Relaxed surfaces of TcTa4 (R-3m)

Miller indices refer to the conventional cell with roughly a = 4.6 Å, c = 14.1 Å. A slab's termination, or an adsorbate's site, needn't be the most stable one. Unless it was free, the lattice is the bulk crystal's, which may come from another functional.

A (11-20) slab (24 Ta and 6 Tc atoms), relaxed in r2SCAN:
30
Lattice="5.4095 0 0 1.5446 6.9126 0 0 0 26.3311" pbc="T T F"
Ta 2.328 1.342 7.446
Ta 4.626 5.571 7.446
Ta 4.883 2.714 7.545
Ta 2.072 4.198 7.545
Tc 0 0 7.649
Ta 3.952 0.711 9.73
Ta 1.065 2.109 9.732
Tc 3.477 3.456 9.732
Ta 5.889 4.804 9.732
Ta 3.002 6.202 9.73
Tc 0 0 12.033
Ta 2.398 1.343 12.022
Ta 4.904 2.741 12.033
Ta 2.05 4.172 12.033
Ta 4.556 5.57 12.022
Ta 3.982 0.715 14.298
Ta 1.079 2.114 14.309
Tc 3.477 3.456 14.298
Ta 5.875 4.799 14.309
Ta 2.972 6.197 14.298
Tc 0 0 16.599
Ta 2.412 1.347 16.599
Ta 4.934 2.746 16.601
Ta 2.02 4.167 16.601
Ta 4.543 5.565 16.599
Tc 3.477 3.456 18.683
Ta 4.004 0.742 18.787
Ta 2.95 6.171 18.787
Ta 1.149 2.115 18.885
Ta 5.805 4.798 18.885

A (01-15) slab (24 Ta and 6 Tc atoms), relaxed in r2SCAN:
30
Lattice="4.5724 0 0 2.2862 8.1148 0 0 0 26.5517" pbc="T T F"
Ta 4.572 1.643 7.456
Ta 2.286 0.133 7.587
Ta 2.286 3.353 7.626
Ta 2.286 6.469 7.561
Tc 4.572 4.913 7.689
Ta 4.572 0.095 9.833
Tc 2.286 1.685 9.813
Ta 4.572 3.274 9.78
Ta 4.572 6.521 9.756
Ta 2.286 4.976 9.889
Ta 2.286 0.049 12.086
Ta 2.286 3.27 12.066
Tc 2.286 6.575 12.125
Ta 4.572 1.747 12.179
Ta 4.572 4.977 12.168
Ta 4.572 0.054 14.373
Tc 4.572 3.341 14.426
Ta 2.286 4.938 14.384
Ta 2.286 1.752 14.465
Ta 4.572 6.645 14.486
Tc 2.286 0.116 16.739
Ta 4.572 1.706 16.719
Ta 4.572 4.939 16.663
Ta 2.286 3.395 16.796
Ta 2.286 6.642 16.772
Tc 2.286 5.003 18.862
Ta 4.572 6.562 18.926
Ta 2.286 1.668 18.964
Ta 4.572 3.447 18.991
Ta 4.572 0.158 19.095

A (10-14) slab (48 Ta and 12 Tc atoms), relaxed in r2SCAN:
60
Lattice="7.0831 0 0 0 9.1449 0 0 0 30.7379" pbc="T T F"
Tc 0.005 0 7.745
Ta 4.514 2.205 8.149
Ta 4.514 6.94 8.149
Ta 2.452 0 8.582
Ta 2.648 4.572 8.716
Ta 0.289 2.228 8.982
Ta 0.289 6.917 8.982
Ta 5.209 4.572 9.42
Ta 5.219 0 9.512
Tc 2.917 2.273 10.104
Tc 2.917 6.872 10.104
Ta 0.65 4.572 10.601
Ta 0.644 0 10.707
Ta 5.499 2.299 11.152
Ta 5.499 6.845 11.152
Ta 3.339 4.572 11.642
Ta 3.336 0 11.679
Ta 1.108 2.295 12.147
Ta 1.108 6.85 12.147
Tc 5.901 0 12.737
Tc 5.906 4.572 12.722
Ta 3.613 2.288 13.319
Ta 3.613 6.857 13.319
Ta 1.378 0 13.83
Ta 1.377 4.572 13.817
Ta 6.28 2.288 14.275
Ta 6.28 6.857 14.275
Ta 4.064 0 14.781
Ta 4.066 4.572 14.779
Tc 1.772 2.288 15.369
Tc 1.772 6.857 15.369
Ta 6.563 0 15.957
Ta 6.561 4.572 15.959
Ta 4.347 2.288 16.463
Ta 4.347 6.857 16.463
Ta 2.166 0 16.908
Ta 2.167 4.572 16.92
Ta 7.014 2.288 17.418
Ta 7.014 6.857 17.418
Tc 4.727 0 18.001
Tc 4.721 4.572 18.015
Ta 2.437 2.295 18.591
Ta 2.437 6.85 18.591
Ta 0.209 0 19.059
Ta 0.205 4.572 19.096
Ta 5.129 2.299 19.586
Ta 5.129 6.845 19.586
Ta 2.9 0 20.031
Ta 2.895 4.572 20.137
Tc 0.627 2.273 20.634
Tc 0.627 6.872 20.634
Ta 5.408 0 21.226
Ta 5.419 4.572 21.317
Ta 3.255 2.228 21.756
Ta 3.255 6.917 21.756
Ta 0.896 4.572 22.022
Ta 1.092 0 22.156
Ta 6.113 2.205 22.589
Ta 6.113 6.94 22.589
Tc 3.539 0 22.993

A (12-35) slab (32 Ta and 8 Tc atoms), relaxed in r2SCAN:
40
Lattice="5.4095 0 0 1.9324 11.9422 0 0 0 24.239" pbc="T T F"
Ta 4.242 11.433 7.512
Ta 3.13 8.986 7.611
Ta 3.915 1.856 7.708
Ta 1.311 6.692 7.663
Tc 5.322 4.339 7.776
Ta 2.364 4.013 8.724
Ta 6.862 11.119 8.716
Ta 1.083 1.567 8.801
Ta 3.957 6.37 8.811
Tc 5.416 8.744 8.867
Tc 3.481 1.18 10.124
Ta 4.887 3.577 10.109
Ta 2.441 8.377 10.091
Ta 3.985 10.736 10.139
Ta 1.052 5.95 10.183
Ta 0.479 0.806 11.422
Ta 2.036 3.162 11.47
Tc 3.46 5.545 11.473
Ta 4.907 7.965 11.473
Ta 6.504 10.352 11.481
Ta 2.986 0.402 12.769
Ta 4.543 2.758 12.817
Ta 5.86 5.154 12.758
Ta 2.047 7.541 12.766
Tc 3.494 9.961 12.766
Tc 1.54 2.384 14.115
Ta 2.969 4.77 14.1
Ta 4.513 7.129 14.148
Ta 5.902 9.556 14.056
Ta 2.067 11.929 14.13
Ta 3.938 1.997 15.438
Tc 1.538 6.763 15.372
Ta 2.997 9.137 15.428
Ta 5.502 4.387 15.523
Ta 4.59 11.493 15.515
Ta 1.107 1.708 16.531
Tc 7.041 11.167 16.463
Ta 3.824 6.521 16.628
Ta 5.643 8.814 16.576
Ta 2.712 4.074 16.727

A (12-32) slab (28 Ta and 7 Tc atoms), relaxed in r2SCAN:
35
Lattice="7.0831 0 0 1.7721 8.2424 0 0 0 24.8241" pbc="T T F"
Ta 4.648 0.113 7.62
Ta 0.406 0.897 7.945
Tc 2.985 1.935 8.264
Ta 5.509 2.927 8.395
Ta 1.134 3.841 8.542
Ta 3.6 5.095 8.865
Ta 6.333 5.904 9.211
Tc 1.765 6.978 9.537
Ta 4.346 7.962 9.731
Ta 5.229 0.723 10.087
Ta 0.67 1.829 10.392
Ta 3.332 2.788 10.671
Tc 5.908 3.817 10.933
Ta 1.399 4.852 11.219
Ta 4.058 5.766 11.483
Ta 6.551 6.887 11.855
Ta 2.17 7.832 12.106
Tc 2.952 0.634 12.412
Ta 5.506 1.677 12.718
Ta 1.125 2.623 12.97
Ta 3.618 3.744 13.342
Ta 6.276 4.658 13.606
Tc 1.768 5.693 13.891
Ta 4.343 6.722 14.153
Ta 7.006 7.681 14.432
Ta 0.674 0.544 14.737
Ta 3.33 1.548 15.093
Tc 5.91 2.532 15.287
Ta 1.343 3.606 15.613
Ta 4.076 4.415 15.959
Ta 6.541 5.669 16.282
Ta 2.166 6.583 16.429
Tc 4.69 7.574 16.56
Ta 5.498 0.371 16.879
Ta 1.256 1.154 17.204

A (21-31) slab (56 Ta and 14 Tc atoms), relaxed in r2SCAN:
70
Lattice="5.4095 0 0 -0.7757 21.2359 0 0 0 25.3188" pbc="T T F"
Tc -0.761 21.034 7.748
Ta 2.353 19.929 7.818
Ta 2.678 9.24 7.904
Ta -0.248 18.588 8.15
Ta 0.197 7.937 8.234
Ta 2.95 6.565 8.45
Ta 2.601 17.158 8.448
Ta 0.436 5.206 8.677
Ta 0.024 15.81 8.65
Tc 3.519 3.926 9.12
Ta 0.776 13.22 9.145
Tc 3.121 14.541 9.105
Ta 1.17 2.598 9.154
Ta 3.994 1.222 9.488
Ta 3.639 11.869 9.517
Ta 1.078 10.441 9.778
Ta 0.666 21.039 9.85
Ta 3.971 9.071 10.159
Ta 3.566 19.674 10.178
Tc 1.165 18.343 10.444
Tc 1.559 7.721 10.459
Ta 4.548 6.408 10.749
Ta 4.161 17.022 10.74
Ta 2.03 5.037 11.042
Ta 1.639 15.655 11.018
Ta 4.928 3.645 11.314
Ta 4.551 14.271 11.301
Ta 2.391 2.299 11.599
Ta 2.021 12.915 11.582
Tc -0.005 1.005 11.888
Tc -0.387 11.63 11.867
Ta 2.619 10.304 12.183
Ta 2.234 20.921 12.217
Ta 0.123 8.934 12.489
Ta -0.27 19.547 12.508
Ta 2.966 7.52 12.83
Ta 2.584 18.144 12.811
Ta 0.47 6.151 13.136
Ta 0.079 16.769 13.102
Tc 3.094 15.449 13.431
Tc 3.476 4.825 13.452
Ta 1.069 3.539 13.737
Ta 0.698 14.156 13.72
Ta 3.948 2.183 14.018
Ta 3.57 12.81 14.005
Ta 1.45 0.799 14.301
Ta 1.059 11.417 14.277
Ta 3.951 10.047 14.569
Ta 3.562 20.668 14.579
Tc 1.53 8.734 14.86
Tc 1.148 19.348 14.874
Ta 4.157 18.016 15.141
Ta 4.527 7.383 15.16
Ta 2.012 6.014 15.541
Ta 1.647 16.651 15.469
Ta 4.859 4.585 15.802
Ta 4.505 15.232 15.831
Tc -0.031 1.914 16.214
Ta 2.313 3.234 16.174
Tc -0.43 12.528 16.199
Ta 1.919 13.857 16.165
Ta 2.653 11.248 16.641
Ta 3.065 0.644 16.668
Ta 0.139 9.889 16.869
Ta -0.287 20.533 16.871
Ta 2.892 8.518 17.085
Ta 2.562 19.103 17.169
Ta 0.412 7.215 17.414
Ta -0.04 17.761 17.5
Tc 3.075 16.656 17.571

A (21-34) slab (64 Ta and 16 Tc atoms), relaxed in r2SCAN:
80
Lattice="5.4095 0 0 2.3203 22.9271 0 0 0 25.9289" pbc="T T F"
Tc 7.724 22.891 7.74
Ta 4.227 3.219 7.892
Ta 2.687 14.71 7.868
Ta 3.319 6.153 8.251
Ta 7.195 17.65 8.251
Ta 6.4 20.726 8.376
Ta 3.115 0.782 8.456
Ta 2.523 9.214 8.469
Ta 1.538 12.299 8.534
Tc 2.045 3.976 8.936
Tc 5.902 15.406 8.941
Ta 0.855 7.105 9.079
Ta 4.715 18.57 9.056
Ta 5.367 10.125 9.404
Ta 3.754 21.522 9.371
Ta 4.38 13.168 9.54
Ta 0.495 1.666 9.586
Ta 4.945 4.751 9.896
Ta 3.406 16.207 9.879
Tc 3.849 7.829 10.223
Tc 2.299 19.289 10.225
Ta 2.83 10.918 10.481
Ta 6.658 22.38 10.52
Ta 3.372 2.514 10.743
Ta 1.838 13.97 10.734
Ta 6.293 17.038 11.043
Ta 2.42 5.575 11.054
Ta 1.437 8.631 11.284
Ta 5.296 20.086 11.277
Tc 1.934 0.276 11.575
Tc 5.812 11.735 11.562
Ta 0.847 3.363 11.913
Ta 4.738 14.812 11.879
Ta 5.279 6.436 12.181
Ta 3.749 17.893 12.161
Ta 4.367 9.476 12.401
Ta 2.822 20.939 12.413
Ta 4.95 1.075 12.645
Ta 3.415 12.537 12.637
Tc 3.855 4.169 12.971
Tc 2.331 15.632 12.958
Ta 2.77 7.263 13.292
Ta 6.644 18.725 13.284
Ta 1.818 10.324 13.528
Ta 5.684 21.789 13.516
Ta 6.315 13.364 13.748
Ta 2.436 1.907 13.768
Ta 1.447 4.988 14.05
Ta 5.338 16.437 14.016
Tc 5.783 8.065 14.367
Tc 4.251 19.524 14.354
Ta 4.748 11.169 14.645
Ta 3.21 22.641 14.652
Ta 5.302 2.762 14.886
Ta 3.766 14.225 14.875
Ta 4.347 5.831 15.195
Ta 2.813 17.286 15.186
Ta 3.355 8.882 15.448
Ta 7.257 20.348 15.409
Tc 3.886 0.511 15.704
Tc 2.336 11.971 15.705
Ta 2.779 3.594 16.05
Ta 6.65 15.049 16.033
Ta 5.69 18.134 16.343
Ta 1.805 6.632 16.388
Ta 6.228 9.676 16.525
Ta 4.751 21.206 16.558
Ta 5.33 12.695 16.849
Ta 1.47 1.23 16.873
Tc 5.693 4.395 16.988
Tc 4.14 15.824 16.993
Ta 4.647 7.501 17.395
Ta 3.662 10.586 17.459
Ta 3.07 19.018 17.473
Ta 7.515 22.001 17.553
Ta 4.4 2.15 17.678
Ta 2.867 13.648 17.678
Ta 1.958 16.581 18.036
Ta 3.498 5.09 18.061
Tc 6.191 19.836 18.189

A (01-12) slab (20 Ta and 5 Tc atoms), relaxed in r2SCAN:
25
Lattice="4.5724 0 0 0 5.4095 0 0 0 31.4113" pbc="T T F"
Ta 0 4.686 7.665
Ta 2.286 2.858 8.205
Tc 0 1.561 8.908
Ta 2.286 0.075 9.389
Ta 0 3.993 10.15
Ta 2.286 2.607 10.895
Ta 0 1.042 11.565
Tc 2.286 5.03 12.252
Ta 0 3.596 12.957
Ta 2.286 2.012 13.592
Ta 0 0.691 14.368
Ta 2.286 4.52 14.978
Tc 0 3.089 15.706
Ta 2.286 1.658 16.433
Ta 0 0.078 17.043
Ta 2.286 4.166 17.819
Ta 0 2.583 18.454
Tc 2.286 1.148 19.159
Ta 0 5.136 19.846
Ta 2.286 3.571 20.516
Ta 0 2.186 21.262
Ta 2.286 0.694 22.023
Tc 0 4.618 22.504
Ta 2.286 3.32 23.206
Ta 0 1.493 23.746

A (11-29) slab (64 Ta and 16 Tc atoms), relaxed in r2SCAN:
80
Lattice="8.4307 0 0 2.4799 15.644 0 0 0 25.271" pbc="T T F"
Tc 8.412 0.208 7.744
Ta 3.363 0.763 7.989
Ta 4.59 8.651 7.968
Ta 6.33 1.676 8.182
Ta 7.537 9.553 8.236
Ta 0.938 2.48 8.306
Ta 2.198 10.374 8.344
Ta 4.073 3.292 8.437
Ta 5.312 11.153 8.436
Tc 7.229 4.137 8.898
Tc 8.504 11.934 8.859
Ta 2.013 4.982 9.014
Ta 3.243 12.854 9
Ta 5.107 5.839 9.277
Ta 6.353 13.667 9.275
Ta 8.136 6.645 9.446
Ta 9.351 14.537 9.42
Ta 2.827 7.543 9.645
Ta 4.031 15.405 9.72
Tc 4.737 0.589 10.105
Tc 5.972 8.411 10.072
Ta 7.887 1.423 10.448
Ta 9.129 9.221 10.365
Ta 2.564 2.272 10.611
Ta 3.789 10.089 10.576
Ta 5.63 3.137 10.821
Ta 6.874 10.975 10.796
Ta 8.767 3.968 11.042
Ta 9.997 11.79 11.007
Tc 3.488 4.788 11.321
Tc 4.723 12.623 11.319
Ta 6.659 5.639 11.64
Ta 7.899 13.462 11.652
Ta 1.336 6.454 11.84
Ta 2.568 14.284 11.892
Ta 4.381 7.304 12.043
Ta 5.627 15.12 12.074
Ta 7.496 8.164 12.304
Ta 6.262 0.333 12.352
Tc 0.993 1.181 12.645
Tc 2.229 9 12.626
Ta 5.391 9.848 12.919
Ta 4.157 2.017 12.967
Ta 7.272 2.876 13.228
Ta 8.506 10.704 13.197
Ta 1.886 3.727 13.431
Ta 3.134 11.541 13.379
Ta 4.994 4.542 13.631
Ta 6.234 12.363 13.619
Tc 8.165 5.393 13.95
Tc 9.41 13.201 13.952
Ta 2.885 6.212 14.229
Ta 4.136 14.035 14.264
Ta 6.023 7.044 14.45
Ta 7.258 14.85 14.475
Ta 7.863 0.091 14.695
Ta 9.089 7.908 14.66
Ta 3.765 8.758 14.823
Ta 2.524 0.96 14.906
Tc 5.681 1.77 15.199
Tc 6.916 9.591 15.166
Ta 8.826 2.638 15.626
Ta 1.671 10.42 15.551
Ta 3.517 3.536 15.825
Ta 4.781 11.287 15.851
Ta 6.546 4.341 15.994
Ta 7.779 12.158 15.996
Ta 1.209 5.199 16.257
Ta 2.459 12.971 16.271
Tc 4.424 6.043 16.373
Tc 5.629 13.891 16.412
Ta 7.58 6.888 16.834
Ta 8.821 14.672 16.836
Ta 3.504 15.451 16.927
Ta 4.116 0.628 17.035
Ta 2.284 7.701 16.965
Ta 5.322 8.505 17.089
Ta 7.063 1.53 17.303
Ta 8.29 9.418 17.282
Tc 3.241 9.973 17.527

A (1 1 -2 12) slab (40 Ta and 10 Tc atoms), relaxed in r2SCAN:
50
Lattice="7.9197 0 0 2.6399 10.2919 0 0 0 25.0351" pbc="T T F"
Ta 7.894 5.444 7.67
Ta 6.538 2.864 7.759
Tc 5.166 0.359 8.073
Ta 5.314 5.689 8.178
Ta 6.626 8.197 8.206
Ta 3.96 3.301 8.466
Ta 2.694 0.684 8.66
Tc 4.047 8.561 8.978
Ta 1.303 3.601 9.142
Ta 2.646 6.161 9.087
Ta 7.923 1.187 9.502
Ta 9.274 8.948 9.577
Tc 7.918 6.527 9.945
Ta 6.586 4.072 10.156
Ta 5.266 1.555 10.279
Ta 6.612 9.439 10.64
Ta 5.257 6.932 10.716
Tc 3.946 4.483 10.928
Ta 2.627 2.045 11.187
Ta 3.961 9.816 11.293
Ta 2.631 7.422 11.629
Ta 1.339 4.885 11.719
Tc 7.917 2.441 11.978
Ta 9.25 10.288 12.238
Ta 7.928 7.762 12.375
Ta 6.592 5.369 12.661
Ta 5.269 2.843 12.797
Tc 3.963 0.399 13.057
Ta 5.261 8.247 13.316
Ta 3.968 5.709 13.406
Ta 2.639 3.315 13.743
Ta 1.333 0.795 13.848
Tc 2.654 8.648 14.107
Ta 9.262 6.2 14.319
Ta 7.907 3.693 14.395
Ta 6.614 1.285 14.756
Ta 7.934 9.06 14.879
Tc 6.601 6.604 15.09
Ta 3.957 1.653 15.533
Ta 5.245 4.183 15.458
Ta 3.954 6.971 15.949
Ta 5.297 9.531 15.893
Tc 2.553 4.57 16.057
Ta 1.266 2.156 16.375
Ta 2.64 9.831 16.569
Ta 7.893 4.935 16.829
Ta 9.205 7.443 16.857
Tc 6.714 2.481 16.962
Ta 7.981 10.267 17.276
Ta 6.626 7.688 17.365

A (11-23) slab (48 Ta and 12 Tc atoms), relaxed in r2SCAN:
60
Lattice="5.4095 0 0 -1.5446 15.3606 0 0 0 27.2462" pbc="T T F"
Tc 0.039 0.073 7.746
Ta 1.317 2.265 8.025
Ta 3.28 10.024 8.122
Ta 3.119 4.535 8.356
Ta -0.375 12.225 8.363
Ta 0.777 14.737 8.59
Ta 4.253 7.044 8.661
Ta 3.966 1.731 9.096
Ta 0.429 9.351 9.141
Tc -0.01 4.063 9.564
Tc 1.891 11.724 9.565
Ta 1.41 6.397 9.803
Ta 3.39 14.124 9.869
Ta 1.071 1.085 10.39
Ta 2.957 8.749 10.364
Ta 2.438 3.496 10.704
Ta -1.064 11.15 10.708
Ta 3.984 5.812 11.126
Ta 0.511 13.485 11.138
Tc 3.479 0.476 11.573
Tc -0.017 8.155 11.559
Ta 4.903 2.849 11.992
Ta 1.415 10.526 11.983
Ta 1.078 5.187 12.4
Ta 3.012 12.856 12.435
Ta 2.394 7.56 12.768
Ta -1.074 15.237 12.766
Ta 2.04 2.214 13.237
Ta 3.971 9.888 13.256
Tc 3.48 4.574 13.617
Tc -0.003 12.245 13.629
Ta -0.494 6.931 13.99
Ta 1.437 14.606 14.009
Ta 4.551 1.582 14.48
Ta 1.083 9.26 14.478
Ta 0.465 3.963 14.811
Ta 2.399 11.632 14.847
Ta 2.062 6.293 15.263
Ta 3.983 13.97 15.254
Tc 1.543 0.983 15.673
Tc 3.494 8.665 15.687
Ta 2.967 3.334 16.108
Ta -0.507 11.007 16.121
Ta 4.541 5.669 16.538
Ta 1.039 13.323 16.542
Ta 3.95 0.374 16.856
Ta 0.52 8.071 16.882
Ta 0.087 2.695 17.377
Ta 2.067 10.423 17.444
Tc 1.586 5.095 17.681
Tc 3.487 12.756 17.682
Ta 3.048 7.468 18.105
Ta -0.489 15.088 18.15
Ta -0.776 9.775 18.585
Ta 2.7 2.082 18.656
Ta 3.852 4.594 18.883
Ta 0.358 12.284 18.89
Ta 0.197 6.795 19.124
Ta 2.16 14.554 19.221
Tc 4.982 1.385 19.5
